Relaxed structures: Fd-3m Ca2Ta2O7(100) on I41/a CaWO4(001)

1 cell of Ca2Ta2O7(100) on 2 of CaWO4(001), with [01-1] along [110]; the film is strained by +0.3% and +0.3% in the plane and −0.1% along its normal. The learned potential PET-MAD placed the film on the substrate, for up to three pairs of terminations. DFT then relaxed up to 6 Å on each side of the interface, with the rest of the substrate held and the rest of the film rigid, and the same atoms of each slab alone.

The interface (28 Ca, 105 O, 14 Ta and 14 W atoms), relaxed in r2SCAN+rVV10:
161
Lattice="5.2217 5.2217 0 -5.2217 5.2217 0 0 0 53.76" pbc="T T F"
O -0.893 1.166 6.946
O 0.888 4.069 6.945
O -0.893 6.388 6.946
O 0.888 9.291 6.945
W -0.005 0.004 7.93
W -0.005 5.226 7.93
Ca 2.607 2.612 7.954
Ca 2.607 7.833 7.954
O -1.293 4.314 8.83
O 3.929 4.314 8.83
O -3.935 6.133 8.832
O 1.287 6.133 8.832
O -1.254 1.751 9.744
O 1.252 3.473 9.746
O -1.254 6.973 9.744
O 1.252 8.695 9.746
W -0.001 2.611 10.693
Ca -2.612 5.222 10.685
Ca 2.609 5.222 10.685
W -0.001 7.832 10.693
O 0.816 1.363 11.672
O -0.818 3.86 11.672
O 0.816 6.584 11.672
O -0.818 9.082 11.672
O -3.429 3.871 12.557
O 1.793 3.87 12.557
O -1.793 6.573 12.557
O 3.429 6.573 12.557
Ca 0 0 13.535
W -2.611 2.611 13.535
W 2.611 2.611 13.535
Ca 0 5.222 13.535
O 1.351 1.793 14.513
O -1.351 3.429 14.513
O 1.351 7.014 14.513
O -1.351 8.651 14.513
O -3.871 4.404 15.372
O 1.351 4.404 15.372
O -1.351 6.04 15.372
O 3.87 6.04 15.372
Ca 0 2.611 16.35
W -2.611 5.222 16.35
W 2.611 5.222 16.35
Ca 0 7.833 16.35
O -1.793 3.962 17.328
O 3.429 3.962 17.328
O -3.429 6.481 17.328
O 1.793 6.481 17.328
O -0.818 1.26 18.186
O 0.818 3.962 18.186
O -0.818 6.481 18.186
O 0.818 9.184 18.186
W 0 0 19.164
Ca -2.611 2.611 19.164
Ca 2.611 2.611 19.164
W 0 5.222 19.164
O -1.26 4.404 20.142
O 3.962 4.403 20.142
O -3.962 6.04 20.142
O 1.26 6.04 20.142
O -1.262 1.792 21.011
O 1.252 3.438 20.996
O -1.238 7.012 20.998
O 1.243 8.652 21.008
W 0 2.617 21.973
Ca -2.622 5.223 21.979
Ca 2.622 5.226 21.984
W -0.006 7.84 21.994
O 0.814 1.357 22.938
O -0.818 9.114 22.945
O -0.862 3.837 22.963
O 0.878 6.619 22.985
O -1.765 6.607 23.737
O -3.456 3.857 23.834
O 1.755 3.944 23.787
O 3.449 6.509 23.911
W 2.634 2.676 24.721
Ca -0.093 5.212 24.707
W 2.483 7.729 24.78
Ca -5.11 5.269 24.85
O 1.364 1.977 25.699
O 1.287 6.853 25.742
O -1.408 8.789 25.721
O -1.54 3.233 25.927
O -1.331 5.9 26.505
O -3.931 4.485 26.648
Ta -2.249 4.579 27.417
Ca -0.199 7.811 27.511
O -0.569 3.905 28.541
O 2.12 8.151 28.555
O -1.457 8.692 29.036
O -2.388 5.63 29.052
O 0.502 6.327 29.58
Ca 2.127 2.405 30.077
Ta -0.786 4.932 30.067
Ta 1.809 7.596 30.275
Ca 4.473 4.974 30.353
O -2.008 3.615 30.989
O 2.678 6.208 31.29
O 0.651 1.166 31.374
O 0.606 4.275 31.359
O 0.548 8.468 31.398
O -1.463 6.321 31.453
O 3.181 3.699 32.045
Ca -0.684 2.44 32.68
Ca -3.291 5.034 32.682
Ta 1.853 4.979 32.698
Ta -0.765 7.584 32.708
O 0.573 6.308 33.399
O -2.035 3.696 33.996
O 1.171 3.699 33.998
O 3.188 5.71 33.993
O -2.042 6.907 33.994
O -0.027 8.914 33.999
O 0.573 1.083 34.595
Ta 1.875 2.39 35.296
Ca -0.733 5.003 35.296
Ta 4.487 5 35.296
Ca 1.88 7.612 35.296
O 3.183 3.695 35.997
O 0.574 3.099 36.598
O -2.639 6.305 36.594
O 0.575 6.309 36.595
O 3.781 6.308 36.595
O 0.57 9.517 36.597
O -2.037 3.698 37.194
Ta -0.733 2.39 37.896
Ta -3.344 5.002 37.895
Ca 1.878 5.002 37.896
Ca -0.733 7.612 37.895
O 0.573 1.087 38.598
O -0.027 3.692 39.198
O 3.186 3.696 39.195
O -2.034 5.71 39.192
O 3.18 6.907 39.193
O 1.171 8.921 39.197
O 0.573 6.305 39.794
Ca 1.857 2.379 40.468
Ta -0.723 4.993 40.467
Ca 4.486 5.012 40.516
Ta 1.965 7.548 40.52
O -2.035 3.715 41.153
O 0.566 4.198 41.73
O 2.565 6.218 41.673
O 0.613 1.067 41.772
O 0.66 8.416 41.9
O -1.409 6.224 41.975
O 3.262 3.582 42.381
Ta -0.551 7.594 43.024
Ta 1.802 4.749 43.112
Ca -3.228 4.985 43.052
Ca -0.569 2.39 43.218
O 0.643 6.258 43.748
O 3.265 5.731 44.125
O -2.306 3.384 44.238
O 1.25 3.555 44.304
O -4.493 5.83 44.895
O -0.568 8.326 44.852
Ta 4.432 4.998 45.378
Ca 2.023 7.223 45.47
O 3.614 5.766 46.787

The strained slab of Fd-3m Ca2Ta2O7(100) alone (14 Ca, 49 O and 14 Ta atoms), relaxed in r2SCAN+rVV10:
77
Lattice="5.2217 5.2217 0 -5.2217 5.2217 0 0 0 34.56" pbc="T T F"
O -3.565 5.014 6.91
Ta -3.299 4.924 8.639
Ca -0.484 7.513 8.639
O -1.644 5.658 9.277
O 1.682 8.329 9.259
O -4.544 5.894 9.526
O 0.182 3.525 9.764
O -1.581 8.643 9.923
O 0.705 6.291 10.336
Ta -0.514 4.806 10.755
Ca 1.879 2.37 10.896
Ca 4.47 5.057 11.125
Ta 1.797 7.666 11.124
O -2.051 3.751 11.499
O -1.386 6.329 12.233
O 2.67 6.341 12.195
O 0.598 4.31 12.307
O 0.581 8.462 12.252
O 0.617 1.145 12.387
O 3.203 3.738 12.913
Ta -0.802 7.545 13.53
Ca -0.665 2.426 13.62
Ta 1.88 5.003 13.587
Ca -3.329 5.056 13.607
O 0.581 6.324 14.268
O -2.027 3.712 14.865
O 1.179 3.715 14.867
O 3.196 5.726 14.862
O -2.033 6.922 14.863
O -0.019 8.93 14.868
O 0.582 1.099 15.464
Ta 1.883 2.406 16.165
Ca -0.724 5.019 16.165
Ta 4.495 5.016 16.165
Ca 1.889 7.628 16.165
O 3.191 3.71 16.866
O 0.582 3.115 17.467
O -2.63 6.321 17.462
O 0.583 6.324 17.464
O 3.79 6.324 17.463
O 0.578 9.533 17.466
O -2.028 3.714 18.063
Ta -0.725 2.406 18.765
Ta -3.335 5.017 18.764
Ca 1.887 5.018 18.765
Ca -0.725 7.627 18.764
O 0.581 1.102 19.467
O -0.019 3.708 20.067
O 3.195 3.712 20.064
O -2.025 5.726 20.061
O 3.189 6.922 20.062
O 1.179 8.936 20.066
O 0.582 6.32 20.663
Ca 1.866 2.395 21.336
Ta -0.715 5.009 21.336
Ca 4.495 5.027 21.385
Ta 1.973 7.564 21.389
O -2.027 3.731 22.022
O 2.574 6.233 22.542
O 0.621 1.082 22.641
O 0.575 4.214 22.599
O -1.401 6.239 22.844
O 0.668 8.432 22.769
O 3.271 3.598 23.25
Ca -3.22 5 23.921
Ta -0.542 7.609 23.893
Ta 1.81 4.765 23.981
Ca -0.56 2.406 24.086
O 0.652 6.274 24.617
O 3.273 5.746 24.994
O -2.297 3.399 25.107
O 1.259 3.571 25.172
O -0.559 8.342 25.721
O -4.485 5.846 25.764
Ta 4.441 5.013 26.246
Ca 2.032 7.239 26.339
O 3.623 5.782 27.656
